Relaxed surfaces of Hf4Zr3N8 (C2/m)

Miller indices refer to the conventional cell with roughly a = 9.1 Å, b = 9.1 Å, c = 6.4 Å, beta = 134.9°. A slab's termination, or an adsorbate's site, needn't be the most stable one. Unless it was free, the lattice is the bulk crystal's, which may come from another functional.

A (20-1) slab (12 Hf, 24 N and 9 Zr atoms), relaxed in r2SCAN with the first 15 atoms held:
45
Lattice="6.4065 0 0 0.002 6.4065 0 0 0 26.4294" pbc="T T F"
N 0.01 0.01 12.028
N 3.181 0.015 12.116
Hf 1.598 1.598 12.116
Hf 4.802 1.598 12.116
N 0.016 3.181 12.116
Hf 1.599 4.801 12.116
Zr 4.802 4.801 12.116
N 3.186 3.185 12.204
N 1.663 1.663 14.359
N 4.733 1.659 14.38
Hf 3.197 3.196 14.38
Zr 6.4 3.196 14.38
N 1.66 4.732 14.38
N 4.73 4.728 14.401
Zr 3.198 6.399 14.38
N 3.22 3.219 7.435
N 6.386 3.227 7.528
N 3.229 6.386 7.528
N 6.394 6.392 7.61
Zr 1.633 1.632 7.715
Hf 4.766 1.643 7.734
Hf 1.644 4.765 7.734
Hf 4.778 4.777 7.723
Zr 3.194 0.01 9.847
N 4.856 1.55 9.839
Zr 0.011 3.194 9.847
N 1.552 4.855 9.839
N 4.862 4.86 9.811
Hf 0.001 0.001 9.852
N 1.547 1.546 9.863
N 3.205 3.204 16.538
Zr 1.597 1.596 16.653
Hf 4.787 1.593 16.658
N 6.376 3.207 16.688
Hf 1.594 4.786 16.658
Hf 4.784 4.782 16.667
N 3.209 6.375 16.688
N 6.381 6.379 16.769
N 4.885 1.493 18.835
Zr 6.4 3.176 18.834
N 1.495 4.884 18.835
N 4.884 4.883 18.847
Zr 3.178 6.399 18.834
N 1.487 1.486 18.883
Hf 6.387 6.385 18.884

A (010) slab (12 Hf, 24 N and 9 Zr atoms), relaxed in r2SCAN with the first 15 atoms held:
45
Lattice="6.3977 0 0 -0.0041 6.4131 0 0 0 26.415" pbc="T T F"
Zr 3.199 0 12.029
N 1.647 1.68 12.029
N 4.744 1.687 12.029
Hf -0.002 3.207 12.029
Hf 3.197 3.207 12.029
N 1.65 4.726 12.029
N 4.747 4.734 12.029
N 3.197 3.207 14.202
N 3.199 0 14.32
Hf 1.598 1.603 14.294
Zr 4.797 1.603 14.294
N -0.002 3.207 14.268
Zr 1.596 4.81 14.294
Hf 4.795 4.81 14.294
N 0 0 14.386
Hf 0 0 7.518
N 4.88 1.495 7.526
N 1.513 4.918 7.526
Hf 3.199 0 7.587
N 1.518 1.502 7.578
Zr -0.002 3.207 7.579
N 4.876 4.911 7.578
N 0 0 9.631
N 3.199 0 9.697
Zr 4.786 1.613 9.749
N -0.002 3.207 9.746
Zr 1.607 4.801 9.749
Hf 1.605 1.603 9.753
Hf 4.789 4.81 9.753
N 3.197 3.207 9.873
Hf 0 0 16.56
Hf 3.199 0 16.553
N 1.571 1.535 16.57
N 4.832 1.527 16.577
Zr -0.002 3.207 16.568
N 1.562 4.886 16.577
N 4.822 4.878 16.57
Zr 4.785 1.64 18.704
Hf 1.632 1.659 18.673
Zr 1.609 4.773 18.704
Hf 4.762 4.754 18.673
N 0 0 18.804
N 3.199 0 18.813
N -0.002 3.207 18.909
N 3.197 3.207 18.993

A (001) slab (12 Hf, 24 N and 9 Zr atoms), relaxed in r2SCAN with the first 15 atoms held:
45
Lattice="6.4044 0 0 -0.0021 6.4044 0 0 0 26.4437" pbc="T T F"
N 4.747 4.749 12.031
Hf 3.21 0.008 12.05
N 1.671 1.671 12.07
N 4.746 1.674 12.05
Hf 0.007 3.21 12.05
Hf 3.209 3.21 12.05
N 1.672 4.746 12.05
N 3.197 3.198 14.218
N 3.195 0.03 14.316
Hf 1.612 1.613 14.316
Zr 4.814 1.613 14.316
N 0.029 3.195 14.316
Zr 1.611 4.815 14.316
Zr 4.813 4.815 14.316
N 0.027 0.027 14.413
N 4.896 1.51 7.55
N 1.508 4.896 7.55
Hf 6.398 6.401 7.527
Hf 3.194 0.004 7.611
N 1.507 1.508 7.559
Hf 0.003 3.194 7.611
N 4.889 4.89 7.587
N 6.39 6.392 9.639
N 6.387 3.22 9.739
N 3.218 6.388 9.739
Zr 1.607 1.608 9.777
Zr 4.796 1.611 9.769
Zr 1.609 4.797 9.769
Hf 4.798 4.8 9.765
N 3.218 3.219 9.897
Hf 0.016 0.016 16.585
Hf 3.21 0.024 16.58
N 1.568 1.568 16.573
N 4.868 1.564 16.599
Hf 0.023 3.21 16.58
N 1.562 4.869 16.599
N 4.865 4.866 16.617
Zr 4.789 1.646 18.728
Zr 1.653 1.654 18.719
Zr 1.644 4.79 18.728
Hf 4.78 4.782 18.706
N 6.401 6.403 18.836
N 6.398 3.24 18.86
N 3.238 6.399 18.86
N 3.233 3.234 19.038
